Relaxed structures from a DFT study of interstitial H in amorphous Ga-Zn oxide (Ga:Zn = 5:1)

They can include metastable forms and reference structures, such as a clean host or a free molecule. Learned potentials proposed many of the starting structures, and made any amorphous part.

A periodic cell (Ga60O102Zn12), relaxed in r2SCAN:
174
Lattice="12.8299 0 0 0 12.8299 0 0 0 12.8299" pbc="T T T"
O 10.068 12.281 0.016
Ga 5.512 3.525 0.064
O 10.028 4.544 0.125
O 11.782 6.562 0.127
O 9.503 8.689 0.103
O 0.055 4.01 0.397
Ga 5.56 6.86 0.397
O 3.085 3.247 0.556
Ga 11.187 8.269 0.589
O 3.752 0.661 0.69
O 0.063 11.44 0.713
Ga 0.278 2.229 0.826
O 4.873 5.154 0.79
O 11.466 1.43 0.948
Ga 8.496 3.964 0.926
O 4.173 7.894 0.977
Ga 7.164 1.192 1.067
Ga 3.061 5.028 1.147
Ga 3.817 11.771 1.079
O 8.828 2.139 1.199
Ga 11.539 5.02 1.244
O 5.572 11.127 1.185
Ga 8.842 11.354 1.242
O 5.918 2.49 1.516
Ga 8.38 8.276 1.469
O 2.9 10.229 1.496
Ga 11.575 12.446 1.508
O 6.88 7.177 1.613
O 1.329 7.956 1.707
Ga 3.167 1.888 1.822
Zn 0.932 9.917 1.826
O 7.627 12.599 2.113
O 1.36 1.639 2.227
O 7.978 9.932 2.195
O 11.338 8.715 2.368
O 10.32 11.4 2.425
O 9.18 6.918 2.516
Zn 10.223 2.112 2.625
O 7.977 4.432 2.578
Zn 3.857 8.793 2.64
O 11.109 3.806 2.705
O 2.289 5.205 2.802
Ga 6.564 11.037 2.817
O 12.125 6.08 2.87
Ga 1.099 6.666 2.993
Ga 7.455 6.141 3.142
Zn 6.334 3.423 3.198
O 12.035 0.429 3.273
O 3.816 2.513 3.398
Ga 10.672 7.368 3.47
O 0.026 10.437 3.498
O 4.526 12.397 3.481
O 5.388 9.787 3.725
Ga 10.999 10.201 3.667
O 5.971 5.136 3.93
Ga 0.845 0.972 3.97
Zn 2.42 3.793 4.142
O 9.476 1.128 4.179
O 6.428 1.777 4.232
O 2.802 9.778 4.193
Ga 11.445 4.719 4.286
Ga 4.675 1.18 4.354
O 4.286 7.394 4.386
O 7.194 11.658 4.542
Ga 7.772 0.589 4.553
O 7.343 7.348 4.598
O 10.11 8.828 4.612
Ga 4.181 10.998 4.608
O 1.401 7.183 4.711
Ga 10.987 0.297 4.818
O 1.209 2.529 4.847
Ga 1.226 10.73 4.774
O 1.86 12.451 4.776
O 10.498 6.186 4.951
Ga 4.743 5.739 5.087
Ga 5.811 8.46 5.053
O 10.876 11.356 5.283
O 0.146 4.79 5.428
Ga 2.763 8.315 5.459
O 10.744 3.445 5.582
O 3.59 4.411 5.635
Ga 8.622 8.337 5.596
O 12.324 0.978 5.856
Ga 12.619 2.933 6.002
O 3.98 1.418 6.077
O 7.132 9.331 6.06
O 1.337 9.706 6.272
Ga 1.14 6.071 6.391
O 4.454 8.862 6.417
Ga 7.271 11.289 6.4
O 4.183 11.471 6.366
O 7.541 0.391 6.48
Zn 2.721 12.794 6.622
Ga 4.31 3.088 6.701
Ga 10.946 6.635 6.684
O 6.207 3.249 6.947
O 5.409 6.13 6.886
O 2.612 7.13 6.904
O 12.604 7.284 7.003
Ga 9.744 3.939 7.1
O 9.512 7.705 7.131
Ga 10.528 11.227 7.103
O 8.842 10.605 7.201
O 8.386 5.286 7.439
Ga 0.217 8.97 7.498
Ga 7.37 1.838 7.565
Ga 6.631 4.96 7.623
O 12.616 2.629 7.797
Ga 4.631 10.23 7.811
O 10.786 0.018 7.851
Ga 12.52 0.736 7.892
O 10.884 5.197 7.874
Ga 4.201 7.245 7.863
O 1.235 12.413 7.857
O 9.042 2.486 7.953
O 1.268 4.974 7.955
O 11.514 9.913 8
O 6.392 10.818 8.054
O 3.886 3.378 8.495
Ga 7.785 9.616 8.466
Zn 12.458 4.295 8.752
Ga 9.029 6.703 8.77
O 7.483 7.824 8.966
O 4.628 8.67 8.959
O 1.241 9.208 9
Ga 1.662 11.001 9.035
O 3.502 11.232 9.03
Ga 2.65 4.7 9.099
O 6.423 1.596 9.181
Zn 10.135 1.199 9.339
O 6.342 4.59 9.45
O 3.495 6.298 9.368
Ga 5.337 3.037 9.625
O 10.556 7.585 9.633
Ga 10.628 9.4 9.588
O 12.33 0.907 9.781
Zn 2.222 7.713 9.941
O 8.911 10.007 9.87
O 8.805 12.796 10.177
O 8.977 5.442 10.303
Zn 5.935 8.125 10.28
O 2.908 0.882 10.453
Ga 7.109 0.509 10.574
O 1.987 3.853 10.639
O 11.909 4.676 10.604
Ga 3.958 12.165 10.581
Ga 0.986 0.579 10.703
O 1.077 11.527 10.744
O 5.808 12.036 10.768
O 9.9 2.436 10.871
Ga 7.253 5.294 10.93
O 0.74 6.672 10.855
Zn 11.653 6.714 10.878
O 11.125 10.633 10.884
Ga 10.195 4.19 11.112
Ga 9.36 11.341 11.209
O 4.677 2.986 11.321
O 6.215 6.654 11.509
Ga 2.863 2.437 11.635
Ga 0.797 4.891 11.665
O 2.413 8.587 11.656
O 5.537 9.195 11.857
Ga 12.69 10.686 11.867
O 7.01 1.365 12.129
O 3.721 11.159 12.086
O 1.193 1.642 12.179
Ga 6.143 10.87 12.235
Zn 9.914 1.384 12.443
O 7.22 4.187 12.402
O 12.646 8.937 12.447
O 7.946 11.037 12.403
Ga 1.214 7.566 12.647
Ga 3.759 9.307 12.587
O 1.984 5.851 12.811
